Relaxed point defects in SiMgP2 (Pna21)

Each is one defect in a periodic cell, named by the atoms that it adds and removes. Nearby atoms may have rearranged, and its site needn't be the most stable one. Unless it was free, the lattice is the bulk crystal's, which may come from another functional.

One P vacancy (Mg16P31Si16, charge +3), relaxed in r2SCAN:
63
Lattice="-6.5737 -8.0398 6.3486 6.5737 -8.0398 6.3486 -6.5737 8.0398 6.3486" pbc="T T T"
P 0.684 -2.865 2.523
P -2.588 -1.132 2.531
Si -0.432 -1.034 3.187
P -3.533 -3.126 5.43
P -0.302 -0.843 5.432
P 2.606 -6.884 5.737
P -3.951 -6.85 5.681
P -0.648 -5.18 5.716
P -3.973 1.185 5.724
Si -2.799 -5.029 6.303
Mg 0.595 -3.027 6.336
Mg -2.66 -0.929 6.292
Si -6.137 1.045 6.326
Mg -5.993 4.985 6.346
Si -6.094 -7.03 6.354
Si 0.462 -7.008 6.385
Si 3.718 -5.035 6.374
Si -2.843 3.018 6.384
P -6.149 -7.236 8.598
P 0.278 -7.164 8.62
P -3.131 -4.916 8.559
P 3.559 -4.881 8.622
P -6.177 0.827 8.598
P -2.964 3.127 8.63
P -2.562 -1.158 8.846
P 0.699 -10.89 8.935
P -2.611 -9.258 8.902
P 0.646 -2.85 8.88
Si 2.897 -11.019 9.528
Si -0.473 -9.044 9.544
Mg 2.628 -7.084 9.524
Mg -0.625 -4.992 9.496
Si -0.405 -0.985 9.545
Mg -7.114 3.069 9.523
Si -3.753 -11.082 9.552
Mg -3.839 -7.149 9.58
Mg -7.381 -5.363 9.591
Mg -3.845 0.955 9.583
Si -3.168 -3.083 9.659
Si -7.43 -0.551 9.691
P -3.628 -11.215 11.796
P -0.372 -8.868 11.796
P -10.203 -3.143 11.826
P -3.587 -3.137 11.8
P -0.297 -0.861 11.783
P -6.974 -0.839 11.806
Mg 0.586 -11.144 12.001
P -0.692 -5.174 12.033
P -0.701 -13.263 12.088
P -3.962 -6.838 12.074
P -7.249 -5.169 12.067
Mg -2.741 -9.002 12.597
Si -6.107 -7.015 12.708
Si -2.817 -5.041 12.744
Mg -6.017 -3.052 12.71
Mg -2.641 -0.927 12.708
Mg -9.349 -0.954 12.751
P -6.228 -7.162 14.955
P -2.905 -4.867 14.977
P -2.685 -9.275 15.144
Mg -3.891 -7.024 15.834
Mg -7.194 -5.021 15.863
Si -3.811 -11.084 15.951

One P vacancy (Mg16P31Si16, charge -3), loosely relaxed in r2SCAN:
63
Lattice="-6.5737 -8.0398 6.3486 6.5737 -8.0398 6.3486 -6.5737 8.0398 6.3486" pbc="T T T"
P 0.703 -2.889 2.533
P -2.428 -1.148 2.532
Si -0.196 -0.867 3.217
P -3.646 -3.17 5.441
P -0.379 -0.924 5.501
P 2.628 -6.862 5.705
P -0.714 -5.216 5.68
P -3.983 1.18 5.666
P -4.11 -6.83 5.907
Si 3.776 -4.991 6.329
Mg 0.566 -3.092 6.299
Mg -2.732 -0.982 6.325
Si -2.781 2.985 6.319
Mg -6.021 5.082 6.312
Si 0.462 -7.024 6.357
Si -2.857 -5.044 6.421
Mg -6.015 -3.032 6.35
Si -6.132 1.045 6.358
Si -6.252 -6.779 6.867
P 0.366 -7.173 8.617
P 3.779 -4.922 8.6
P -6.208 0.891 8.62
P -2.867 3.144 8.583
P -2.936 -4.899 8.682
P 0.677 -10.847 8.836
P 0.765 -2.938 8.812
P -2.691 -9.167 8.898
P -5.912 -2.839 8.896
P -9.187 -1.15 8.885
P -2.609 -1.202 8.854
Mg -6.873 -5.238 9.24
Mg -4.383 -7.042 9.292
Si -3.738 -11.081 9.5
Si 2.87 -10.986 9.523
Si -0.507 -9.033 9.516
Mg 2.773 -7.11 9.45
Mg -0.571 -4.986 9.534
Si -3.749 -3.004 9.549
Si -7.025 -0.992 9.534
Mg -3.818 0.965 9.508
Mg -7.204 3.068 9.477
Si -0.443 -1.137 9.57
P -0.24 -0.776 11.742
P -3.657 -11.187 11.767
P -0.354 -8.877 11.783
P -10.191 -3.18 11.782
P -3.629 -3.13 11.818
P -6.965 -0.848 11.799
P -3.997 -6.869 11.946
P -7.226 -5.266 11.922
P -0.687 -13.142 11.997
P -0.7 -5.158 12.079
Mg -6.028 -3.083 12.62
Mg -2.737 -8.981 12.659
Si -6.116 -7.091 12.723
Si -2.881 -5.056 12.705
Mg -9.355 -0.936 12.697
Mg -2.537 -0.946 12.68
P -6.246 -7.253 14.966
P -3.037 -4.909 14.979
Mg -7.081 -5.015 15.839
Si -3.667 -11.101 15.867
Mg -3.97 -7.091 16.04

One P vacancy (Mg16P31Si16, charge +1), relaxed in r2SCAN:
63
Lattice="-6.5737 -8.0398 6.3486 6.5737 -8.0398 6.3486 -6.5737 8.0398 6.3486" pbc="T T T"
P -2.447 -1.079 2.547
P 0.695 -2.79 2.569
Si -0.238 -0.798 3.239
P -3.616 -3.146 5.43
P -0.311 -0.873 5.512
P -3.899 -6.899 5.726
P 2.586 -6.89 5.666
P -0.693 -5.186 5.711
P -3.974 1.158 5.725
Si 3.694 -5.071 6.347
Mg 0.61 -3.067 6.329
Mg -5.946 -2.951 6.338
Mg -2.683 -0.968 6.324
Si 0.44 -7.023 6.365
Si -2.83 -4.998 6.38
Si -6.134 1.038 6.37
Si -2.81 2.973 6.369
Mg -5.962 4.998 6.389
P 0.336 -7.143 8.616
P -3.143 -5.006 8.63
P 3.658 -4.935 8.603
P -6.262 0.881 8.626
P -2.893 3.135 8.628
P -2.622 -1.232 8.85
P 0.726 -10.807 8.881
P -2.645 -9.215 8.884
P 0.668 -2.925 8.87
P -5.905 -2.832 8.879
Si -3.737 -11.08 9.529
Si 2.92 -10.961 9.524
Si -0.474 -9.004 9.534
Mg -4.189 -7.239 9.513
Mg 2.693 -7.102 9.531
Mg -0.714 -5.025 9.511
Mg -7.161 -4.929 9.547
Si -3.762 -3.042 9.549
Si -0.469 -1.078 9.483
Si -7.053 -1.002 9.544
Mg -3.875 0.939 9.464
Mg -7.174 3.1 9.509
P -0.359 -0.869 11.744
P -3.594 -11.217 11.788
P -0.368 -8.862 11.786
P -10.197 -3.204 11.792
P -3.611 -3.147 11.797
P -6.912 -0.864 11.793
Si 0.51 -14.989 12.124
P -0.661 -13.167 12.137
P -3.975 -6.863 12.052
P -7.224 -5.218 12.059
P -0.675 -5.155 12.061
Mg -2.717 -9.007 12.682
Si -2.827 -5.026 12.712
Mg -5.975 -3.05 12.691
Mg -9.247 -1.062 12.694
Mg -2.716 -0.948 12.723
Si -6.1 -7.045 12.769
P -6.233 -7.194 15.02
P -2.979 -4.86 14.969
P -2.625 -9.257 15.222
Mg -3.835 -7.103 15.816
Mg -7.092 -4.929 15.847
Si -3.748 -11.101 15.89

One P vacancy (Mg16P31Si16, charge -1), loosely relaxed in r2SCAN:
63
Lattice="-6.5737 -8.0398 6.3486 6.5737 -8.0398 6.3486 -6.5737 8.0398 6.3486" pbc="T T T"
P 0.694 -2.865 2.566
P -2.408 -1.098 2.572
Si -0.207 -0.896 3.363
P -3.621 -3.15 5.432
P -0.374 -0.947 5.611
P 2.623 -6.874 5.696
P -3.97 -6.833 5.72
P -0.672 -5.179 5.717
P -3.976 1.158 5.687
Si 0.463 -7.025 6.347
Si 3.761 -5.01 6.321
Mg -5.997 -3.002 6.297
Si -2.796 2.976 6.314
Si -2.829 -5.031 6.372
Mg 0.603 -3.085 6.422
Mg -2.732 -0.98 6.393
Si -6.13 1.038 6.353
Mg -5.994 5.05 6.365
Si -6.102 -6.796 6.56
P 0.338 -7.141 8.606
P -3.119 -5 8.632
P 3.681 -4.92 8.588
P -6.228 0.849 8.613
P -2.868 3.124 8.574
P 0.73 -10.788 8.818
P -2.672 -9.214 8.867
P -5.901 -2.872 8.859
P -2.574 -1.213 8.93
P 0.673 -2.87 8.964
Mg -7.023 -5.204 9.246
Mg -4.397 -7.262 9.313
Si -3.737 -11.104 9.501
Si 2.918 -10.957 9.518
Si -0.493 -9.008 9.503
Mg 2.72 -7.105 9.486
Mg -0.704 -5.013 9.514
Si -3.754 -3.038 9.549
Si -7.05 -1.032 9.517
Mg -3.844 0.953 9.5
Mg -7.171 3.057 9.506
Si -0.416 -0.982 9.638
P -3.654 -11.202 11.769
P -0.364 -8.862 11.763
P -10.186 -3.177 11.797
P -3.621 -3.142 11.805
P -6.928 -0.863 11.773
P -4.01 -6.876 11.949
P -7.23 -5.282 11.915
P -0.261 -0.736 11.895
P -0.695 -13.128 11.952
P -0.697 -5.163 12.064
Mg -2.737 -8.997 12.632
Mg -6.016 -3.089 12.617
Si -6.114 -7.084 12.75
Si -2.868 -5.051 12.687
Mg -9.295 -0.954 12.671
Mg -2.629 -0.957 12.725
P -6.211 -7.16 14.999
P -2.977 -4.864 14.951
P -2.63 -9.224 15.201
Mg -7.076 -4.919 15.802
Si -3.715 -11.088 15.896
Mg -3.863 -7.06 15.894

One P vacancy (Mg16P31Si16, charge +2, atomic moments summing to 0.4 μB), relaxed in r2SCAN:
63
Lattice="-6.5737 -8.0398 6.3486 6.5737 -8.0398 6.3486 -6.5737 8.0398 6.3486" pbc="T T T"
P 0.672 -2.854 2.537
P -2.599 -1.134 2.52
Si -0.449 -1.018 3.192
P -3.539 -3.113 5.443
P -0.316 -0.843 5.437
P -3.948 -6.852 5.709
P 2.602 -6.865 5.716
P -0.659 -5.189 5.715
P -3.97 1.184 5.702
Si -2.806 -5.022 6.315
Mg 0.597 -3.036 6.322
Mg -2.67 -0.916 6.318
Si -6.095 -7.028 6.364
Si 0.454 -7.028 6.371
Si 3.716 -5.023 6.362
Si -6.119 1.026 6.371
Si -2.842 3.018 6.364
Mg -5.987 4.983 6.355
P -6.184 -7.204 8.612
P 0.306 -7.162 8.617
P -3.089 -4.917 8.576
P 3.594 -4.858 8.611
P -6.245 0.821 8.619
P -2.98 3.136 8.614
P -2.611 -9.245 8.857
P 0.634 -2.86 8.868
P -2.587 -1.147 8.869
P 0.689 -10.887 8.974
Si -3.751 -11.062 9.538
Si 2.89 -11.018 9.537
Si -0.483 -9.028 9.548
Mg 2.666 -7.058 9.509
Mg -0.613 -4.999 9.52
Si -0.413 -0.994 9.544
Mg -3.913 0.971 9.544
Mg -7.14 3.044 9.519
Mg -3.852 -7.155 9.565
Mg -7.305 -5.205 9.566
Si -7.183 -0.957 9.564
Si -3.252 -3.069 9.662
P -3.615 -11.191 11.785
P -0.399 -8.856 11.801
P -10.213 -3.156 11.797
P -3.593 -3.152 11.818
P -6.923 -0.864 11.791
P -0.301 -0.862 11.789
Mg 0.572 -11.127 12.001
P -0.702 -13.266 12.078
P -3.963 -6.854 12.07
P -7.236 -5.151 12.07
P -0.678 -5.183 12.055
Mg -2.744 -9.007 12.704
Si -6.112 -7.01 12.704
Si -2.812 -5.057 12.747
Mg -9.29 -0.973 12.677
Mg -2.662 -0.918 12.687
Mg -6.014 -3.018 12.753
P -6.242 -7.166 14.954
P -2.935 -4.872 14.983
P -2.724 -9.197 15.231
Si -3.8 -11.048 15.906
Mg -3.898 -7.028 15.874
Mg -7.212 -5.026 15.856

One P vacancy (Mg16P31Si16, charge -2, atomic moments summing to 0.3 μB), relaxed in r2SCAN:
63
Lattice="-6.5737 -8.0398 6.3486 6.5737 -8.0398 6.3486 -6.5737 8.0398 6.3486" pbc="T T T"
P 0.693 -2.889 2.556
P -2.422 -1.119 2.553
Si -0.206 -0.892 3.297
P -3.635 -3.155 5.435
P -0.37 -0.936 5.564
P 2.625 -6.869 5.702
P -0.683 -5.189 5.701
P -3.978 1.169 5.683
P -4.017 -6.829 5.77
Si 3.776 -5.007 6.33
Mg -6.008 -3.021 6.324
Si -2.79 2.983 6.329
Mg -6.002 5.066 6.348
Si 0.462 -7.022 6.354
Si -2.835 -5.035 6.383
Mg 0.592 -3.085 6.377
Mg -2.728 -0.98 6.363
Si -6.132 1.041 6.353
Si -6.159 -6.833 6.659
P 0.353 -7.152 8.614
P -3.029 -4.954 8.645
P 3.745 -4.921 8.599
P -6.226 0.871 8.613
P -2.874 3.135 8.59
P 0.698 -10.805 8.823
P -2.702 -9.173 8.889
P -5.91 -2.856 8.878
P 0.716 -2.903 8.903
P -2.592 -1.207 8.896
Mg -6.923 -5.247 9.247
Mg -4.439 -7.134 9.319
Si -3.742 -11.09 9.505
Si 2.891 -10.963 9.52
Si -0.513 -9.012 9.506
Mg 2.748 -7.101 9.476
Mg -0.648 -4.998 9.523
Si -3.753 -3.026 9.54
Si -7.034 -1.014 9.524
Mg -3.84 0.959 9.505
Mg -7.191 3.058 9.497
Si -0.427 -1.046 9.602
P -3.649 -11.2 11.774
P -0.361 -8.871 11.769
P -10.184 -3.175 11.798
P -3.627 -3.138 11.803
P -6.942 -0.854 11.785
P -0.261 -0.751 11.827
P -7.237 -5.272 11.928
P -0.685 -13.153 11.967
P -3.998 -6.879 11.96
P -0.699 -5.158 12.072
Mg -2.734 -8.994 12.649
Mg -6.025 -3.089 12.613
Si -6.115 -7.081 12.738
Si -2.876 -5.052 12.692
Mg -2.602 -0.958 12.703
Mg -9.318 -0.941 12.686
P -6.224 -7.198 14.986
P -3.006 -4.874 14.958
P -2.617 -9.218 15.217
Mg -7.078 -4.956 15.812
Si -3.688 -11.099 15.89
Mg -3.895 -7.071 15.936

One Mg vacancy (Mg15P32Si16, charge -2), relaxed in r2SCAN:
63
Lattice="-6.5737 -8.0398 6.3486 6.5737 -8.0398 6.3486 -6.5737 8.0398 6.3486" pbc="T T T"
P 0.683 -2.831 2.528
P -2.613 -1.183 2.524
Si -0.466 -0.997 3.185
P -3.632 -3.175 5.433
P -0.351 -0.881 5.441
P -3.938 -6.922 5.716
P 2.611 -6.849 5.722
P -0.687 -5.178 5.693
P -3.975 1.166 5.693
Si 0.431 -7.044 6.324
Mg 0.589 -3.055 6.336
Mg -5.996 -3.04 6.299
Mg -2.719 -0.982 6.335
Si -2.777 2.974 6.344
Mg -5.991 4.993 6.326
Si -6.114 -7.034 6.357
Si -2.839 -5.047 6.359
Si 3.778 -5.03 6.357
Si -6.126 1.025 6.363
P 0.327 -7.156 8.597
P -6.255 -7.144 8.622
P -2.964 -4.894 8.617
P 3.678 -4.872 8.622
P -6.234 0.875 8.619
P -2.97 3.146 8.608
P 0.684 -10.846 8.746
P -5.89 -2.817 8.831
P -2.582 -9.216 8.871
P 0.689 -2.846 8.887
P -9.164 -1.158 8.905
P -2.617 -1.194 8.882
Si -3.728 -11.044 9.528
Si 2.76 -11.035 9.522
Si -0.407 -9.073 9.523
Mg -3.877 -7.092 9.514
Mg 2.7 -7.065 9.485
Mg -0.604 -4.985 9.517
Mg -3.871 0.959 9.531
Mg -7.183 3.064 9.492
Mg -7.114 -4.929 9.629
Si -3.761 -3.031 9.587
Si -6.998 -0.995 9.597
Si -0.468 -1.014 9.552
P -3.614 -11.193 11.792
P -0.352 -8.881 11.786
P -10.194 -3.178 11.798
P -3.824 -3.195 11.809
P -6.723 -0.966 11.824
P -0.403 -0.865 11.813
P -0.657 -13.237 11.991
P -3.99 -6.884 12.062
P -0.703 -5.181 12.059
P -7.192 -5.112 12.146
Mg -2.701 -8.994 12.705
Si -6.167 -7.007 12.695
Si -2.886 -4.995 12.677
Mg -2.824 -1.053 12.662
Mg -9.102 -1.033 12.654
P -2.969 -4.862 14.949
P -6.248 -7.189 14.964
Mg -7.127 -4.919 15.733
Si -3.723 -11.044 15.893
Mg -3.88 -7.055 15.854

One Mg vacancy (Mg15P32Si16, charge -1, atomic moments summing to 0.5 μB), relaxed in r2SCAN:
63
Lattice="-6.5737 -8.0398 6.3486 6.5737 -8.0398 6.3486 -6.5737 8.0398 6.3486" pbc="T T T"
P 0.684 -2.839 2.54
P -2.623 -1.181 2.55
Si -0.47 -1.01 3.196
P -3.627 -3.18 5.439
P -0.37 -0.896 5.452
P -3.936 -6.945 5.724
P 2.605 -6.811 5.703
P -0.694 -5.204 5.691
P -3.986 1.215 5.698
Si 0.441 -7.055 6.327
Si -2.846 -5.063 6.35
Mg -5.997 -3.055 6.286
Mg 0.589 -3.072 6.331
Mg -2.747 -0.964 6.322
Mg -5.982 4.997 6.343
Si -6.118 -7.051 6.364
Si 3.781 -5.007 6.36
Si -6.148 1.042 6.362
Si -2.77 3.009 6.355
P -6.262 -7.162 8.623
P 0.337 -7.167 8.593
P -2.959 -4.904 8.609
P 3.665 -4.867 8.621
P -6.239 0.877 8.614
P -2.955 3.159 8.612
P 0.682 -10.855 8.734
P -5.927 -2.841 8.83
P -2.577 -9.21 8.87
P 0.69 -2.851 8.883
P -9.158 -1.153 8.909
P -2.629 -1.181 8.886
Si -3.723 -11.037 9.532
Si 2.746 -11.033 9.533
Si -0.404 -9.077 9.516
Mg -3.884 -7.101 9.5
Mg 2.7 -7.054 9.498
Mg -0.59 -4.993 9.493
Si -3.789 -3.025 9.485
Mg -3.876 0.984 9.518
Mg -7.181 3.062 9.498
Mg -7.141 -4.967 9.613
Si -6.994 -0.993 9.593
Si -0.47 -1.028 9.55
P -3.609 -11.173 11.796
P -0.329 -8.878 11.781
P -10.192 -3.16 11.799
P -3.651 -3.136 11.755
P -6.662 -1.01 11.821
P -0.414 -0.881 11.812
P -0.654 -13.25 11.999
P -0.74 -5.152 12.041
P -4.018 -6.895 12.054
P -7.18 -5.124 12.131
Mg -2.68 -8.989 12.707
Si -6.189 -7.028 12.706
Si -2.916 -5.053 12.726
Mg -9.073 -1.049 12.663
Mg -2.813 -0.929 12.722
P -6.262 -7.196 14.971
P -2.983 -4.87 14.977
Mg -7.124 -4.924 15.754
Si -3.723 -11.038 15.894
Mg -3.894 -7.072 15.868

One Si vacancy (Mg16P32Si15, charge -4), relaxed in r2SCAN:
63
Lattice="-6.5737 -8.0398 6.3486 6.5737 -8.0398 6.3486 -6.5737 8.0398 6.3486" pbc="T T T"
P 0.638 -2.836 2.538
P -2.586 -1.211 2.545
Si -0.437 -0.939 3.29
P -3.616 -3.192 5.431
P -0.415 -0.876 5.543
P 2.663 -6.804 5.738
P -0.58 -5.162 5.706
P -3.966 1.202 5.674
P -4.029 -6.796 5.847
Si 0.509 -7.02 6.336
Si -2.775 -5.113 6.305
Si 3.817 -4.885 6.295
Mg -6.034 -3.186 6.303
Mg 0.585 -3.03 6.326
Mg -2.776 -0.988 6.337
Si -6.117 1.012 6.347
Mg -6.052 5.086 6.29
Si -2.816 3.042 6.358
P -6.366 -7.309 8.474
P 0.365 -7.204 8.607
P -2.917 -4.857 8.6
P 3.627 -4.836 8.584
P -6.211 0.842 8.612
P -2.928 3.163 8.62
P -2.618 -9.194 8.845
P 0.695 -2.901 8.827
P 0.65 -10.944 8.885
P -5.909 -2.902 8.887
P -2.629 -1.179 8.864
P -9.199 -1.139 8.885
Mg -4.061 -7.05 9.291
Mg 2.767 -7.071 9.445
Mg -7.138 -5.158 9.398
Si 2.821 -11.065 9.531
Si -3.778 -11.025 9.507
Si -0.469 -9.077 9.524
Mg -0.579 -5.008 9.516
Si -3.742 -3.005 9.549
Si -7.028 -1.045 9.532
Mg -7.164 3.045 9.508
Si -0.466 -1.113 9.596
Mg -3.839 0.97 9.556
P -0.137 -0.788 11.689
P -3.698 -11.086 11.753
P -0.312 -8.927 11.793
P -10.209 -3.121 11.81
P -3.576 -3.075 11.825
P -6.896 -0.872 11.786
P -3.985 -6.842 11.953
P -7.253 -5.196 12.014
P -0.694 -5.193 12.072
P -0.704 -13.298 12.155
Mg -9.319 -0.831 12.627
Mg -2.709 -8.952 12.665
Si -6.119 -7.03 12.727
Si -2.87 -5.02 12.698
Mg -5.964 -3.065 12.674
Mg -2.382 -0.824 12.685
P -6.256 -7.23 14.963
P -2.981 -4.937 14.97
Si -3.751 -11.048 15.891
Mg -7.174 -5.067 16.039
Mg -3.96 -7.077 16.082

One Si vacancy (Mg16P32Si15, charge -3, atomic moments summing to 0.5 μB), relaxed in r2SCAN:
63
Lattice="-6.5737 -8.0398 6.3486 6.5737 -8.0398 6.3486 -6.5737 8.0398 6.3486" pbc="T T T"
P 0.643 -2.82 2.539
P -2.582 -1.208 2.53
Si -0.437 -0.911 3.256
P -3.59 -3.166 5.428
P -0.36 -0.886 5.512
P 2.64 -6.882 5.742
P -0.572 -5.155 5.704
P -3.967 1.192 5.681
P -4.044 -6.742 5.83
Si 0.477 -7.033 6.346
Si -2.764 -5.076 6.314
Mg 0.647 -3.041 6.32
Mg -2.726 -0.973 6.325
Mg -6.05 5.123 6.29
Si 3.763 -5.008 6.36
Mg -5.958 -3.123 6.357
Si -6.119 1.017 6.356
Si -2.83 3.033 6.355
P -6.369 -7.257 8.441
P 0.351 -7.197 8.614
P -2.913 -4.854 8.601
P 3.638 -4.87 8.626
P -6.222 0.85 8.619
P -2.948 3.152 8.614
P 0.691 -2.899 8.83
P -2.633 -1.181 8.85
P 0.651 -10.938 8.897
P -2.624 -9.198 8.866
P -5.914 -2.897 8.913
P -9.204 -1.147 8.893
Mg -4.059 -7.037 9.289
Si 2.828 -11.059 9.53
Si -3.77 -11.037 9.504
Si -0.47 -9.073 9.533
Mg 2.745 -7.097 9.467
Mg -7.124 -5.144 9.473
Mg -0.58 -5.002 9.529
Si -3.739 -3.006 9.546
Si -7.037 -1.034 9.54
Mg -3.852 0.956 9.543
Mg -7.17 3.057 9.502
Si -0.479 -1.111 9.593
P -0.175 -0.733 11.69
P -3.583 -11.164 11.758
P -0.322 -8.922 11.802
P -10.21 -3.122 11.806
P -3.604 -3.103 11.818
P -6.948 -0.871 11.798
P -3.977 -6.85 11.945
P -7.255 -5.194 12.045
P -0.71 -13.208 12.061
P -0.683 -5.175 12.083
Mg -9.371 -0.82 12.648
Mg -2.71 -8.957 12.678
Si -6.105 -7.034 12.714
Si -2.864 -5.029 12.698
Mg -5.984 -3.052 12.684
Mg -2.431 -0.915 12.662
P -6.235 -7.262 14.945
P -2.986 -4.93 14.967
Si -3.757 -11.05 15.891
Mg -7.159 -5.095 15.902
Mg -3.951 -7.069 16.064

One interstitial P atom (Mg16P33Si16, charge +1), relaxed in r2SCAN:
65
Lattice="-6.5737 -8.0398 6.3486 6.5737 -8.0398 6.3486 -6.5737 8.0398 6.3486" pbc="T T T"
P 0.69 -2.892 2.47
P -2.564 -1.119 2.493
Si -0.388 -1.047 3.136
P -3.672 -3.126 5.422
P -0.302 -0.855 5.382
P -4.012 -6.894 5.512
P 2.553 -6.899 5.67
P -4.003 1.128 5.691
P -0.728 -5.177 5.773
Si -6.143 -7.004 6.177
Si -2.93 -5.073 6.219
Si 3.697 -5.073 6.333
Mg -6.048 -3.007 6.288
Mg 0.559 -3.037 6.325
Mg -2.671 -0.97 6.295
Si -6.156 1.002 6.335
Mg -6.043 4.956 6.271
Si 0.416 -7.04 6.364
Si -2.853 2.951 6.365
P -6.405 -7.146 8.419
P -3.163 -4.946 8.513
P 0.279 -7.199 8.616
P 3.566 -4.92 8.587
P -6.305 0.904 8.591
P -2.94 3.105 8.611
P 0.751 -10.895 8.809
P -2.591 -9.297 8.803
P -5.968 -2.774 8.829
P -2.645 -1.216 8.829
P 0.646 -2.839 8.858
P -9.218 -1.24 8.964
Mg -0.638 -4.97 9.385
Si -3.748 -11.103 9.502
Si 2.882 -10.98 9.527
Si -0.439 -9.136 9.458
Mg 2.671 -7.082 9.504
P -4.852 -6.029 9.491
Mg -7.213 -4.893 9.478
Si -3.831 -2.991 9.499
Si -7.062 -0.973 9.539
Si -0.514 -1.03 9.522
Mg -3.921 0.931 9.467
Mg -7.138 3.07 9.581
Mg -2.83 -7.295 10.287
P -0.471 -8.87 11.719
P -3.682 -3.218 11.749
P -3.682 -11.253 11.756
P -10.239 -3.221 11.802
P -6.958 -0.853 11.785
P -0.408 -0.873 11.756
P -0.746 -5.236 11.944
P -0.722 -13.196 12.003
P -7.286 -5.218 12.003
P -3.888 -6.97 12.564
Mg -6.046 -3.069 12.622
Mg -9.348 -0.973 12.608
Mg -2.776 -1.006 12.645
Si -6.15 -7.035 12.721
Mg -2.71 -9.218 12.843
Si -2.823 -5.015 12.784
P -6.364 -7.18 14.96
P -2.895 -4.805 15.014
Mg -3.91 -7.067 15.557
Mg -7.153 -4.947 15.825
Si -3.785 -11.112 15.909

One interstitial P atom (Mg16P33Si16, charge +3), loosely relaxed in r2SCAN:
65
Lattice="-6.5737 -8.0398 6.3486 6.5737 -8.0398 6.3486 -6.5737 8.0398 6.3486" pbc="T T T"
P 0.671 -2.859 2.459
P -2.584 -1.187 2.525
Si -0.431 -1.069 3.221
P -3.695 -3.221 5.425
P -0.383 -0.91 5.449
P -4.001 -6.942 5.692
P 2.524 -6.911 5.677
P -4.017 1.131 5.67
P -0.746 -5.196 5.818
Mg -6.073 4.967 6.242
Si 0.385 -7.081 6.342
Si -6.13 -6.999 6.311
Si -2.926 -5.115 6.334
Si 3.657 -5.083 6.333
Mg 0.554 -3.062 6.344
Mg -6.081 -3.042 6.277
Mg -2.768 -1.02 6.285
Si -6.141 0.981 6.342
Si -2.908 2.977 6.339
P 0.252 -7.277 8.606
P -6.279 -7.122 8.646
P 3.426 -4.917 8.568
P -6.284 0.9 8.586
P -2.967 3.121 8.585
P -3.067 -4.965 8.687
P 0.758 -11.003 8.802
P -5.936 -2.81 8.81
P 0.673 -2.729 8.848
P -2.619 -1.185 8.821
P -2.583 -9.273 8.869
Mg -0.394 -4.9 9.317
Si -0.403 -9.254 9.449
Si -3.764 -11.091 9.499
Si 2.887 -11.111 9.5
Mg 2.65 -7.132 9.502
Mg -7.37 -4.858 9.452
Si -3.794 -2.944 9.539
Si -7.064 -0.982 9.483
Si -0.491 -0.946 9.531
Mg -3.922 0.942 9.472
Mg -7.136 3.068 9.577
P -4.841 -5.876 9.849
Mg -2.039 -7.143 10.201
P -3.717 -11.279 11.735
P -0.472 -8.882 11.714
P -6.999 -0.876 11.734
P -10.272 -3.189 11.765
P -3.702 -3.121 11.776
P -0.403 -0.838 11.796
P -4.112 -6.794 11.851
P -0.774 -5.292 11.872
P -7.354 -5.204 11.976
P -0.744 -13.234 12.059
Mg -2.82 -9.15 12.641
Mg -6.086 -3.069 12.612
Si -6.294 -7.04 12.684
Si -2.869 -4.967 12.661
Mg -9.328 -1.033 12.698
Mg -2.759 -0.954 12.687
P -6.223 -7.141 14.924
P -2.889 -4.943 14.908
P -2.636 -9.225 15.161
Mg -3.866 -7.095 15.846
Si -3.775 -11.035 15.869
Mg -7.195 -5.003 15.855

One interstitial P atom (Mg16P33Si16, charge -1), loosely relaxed in r2SCAN:
65
Lattice="-6.5737 -8.0398 6.3486 6.5737 -8.0398 6.3486 -6.5737 8.0398 6.3486" pbc="T T T"
P -1.153 0.586 2.282
P 0.623 -2.797 2.514
Si -0.772 -1.245 3.368
P -3.827 -6.853 5.546
P -3.715 -3.27 5.526
P -0.415 -0.952 5.557
P 2.633 -6.899 5.737
P -0.61 -5.188 5.734
P -3.953 1.168 5.667
Si -5.975 -6.82 6.165
Si 3.726 -5.02 6.338
Mg -2.802 -1.028 6.332
Si -2.856 3.014 6.332
Mg -6.018 5.032 6.311
Si 0.488 -7.041 6.405
Si -2.767 -5.07 6.389
Mg -6.057 -3.114 6.445
Mg 0.605 -3.072 6.424
Si -6.095 1.006 6.366
P -5.799 -6.549 8.326
P -2.807 -4.862 8.65
P 3.531 -4.799 8.583
P -6.225 0.884 8.625
P -3.137 3.158 8.563
P 0.433 -7.225 8.659
P 0.54 -11 8.845
P -9.133 -1.167 8.832
P -2.595 -9.21 8.879
P 0.661 -2.8 8.931
P -2.64 -1.171 8.888
P -5.893 -2.83 8.965
P 3.673 -9.537 9.051
Si -3.799 -11.012 9.529
Si -0.433 -9.093 9.544
Mg 2.89 -7.113 9.477
Mg -0.467 -5.014 9.541
Mg -7.273 -4.909 9.532
Mg -7.136 3.072 9.53
Si 2.608 -11.326 9.635
Mg -3.723 -7.055 9.565
Si -3.711 -3.026 9.588
Si -7.005 -0.976 9.563
Si -0.491 -0.978 9.563
Mg -3.889 0.941 9.557
P -3.659 -11.184 11.772
P -0.292 -8.933 11.801
P -10.213 -3.141 11.777
P -3.496 -3.085 11.849
P -6.918 -0.853 11.819
P -0.262 -0.752 11.792
P -0.748 -13.152 11.88
P -3.997 -6.878 12.057
P -7.257 -5.193 12.058
P -0.681 -5.21 12.077
Mg -2.675 -9.013 12.642
Mg -5.911 -3.042 12.638
Si -6.168 -7.062 12.689
Si -2.846 -5.038 12.727
Mg -9.293 -0.964 12.689
Mg -2.504 -0.834 12.972
P -6.265 -7.168 14.946
P -2.928 -4.988 14.98
Mg -3.867 -7.14 15.746
Mg -7.355 -5.022 15.723
Si -3.755 -10.967 15.872
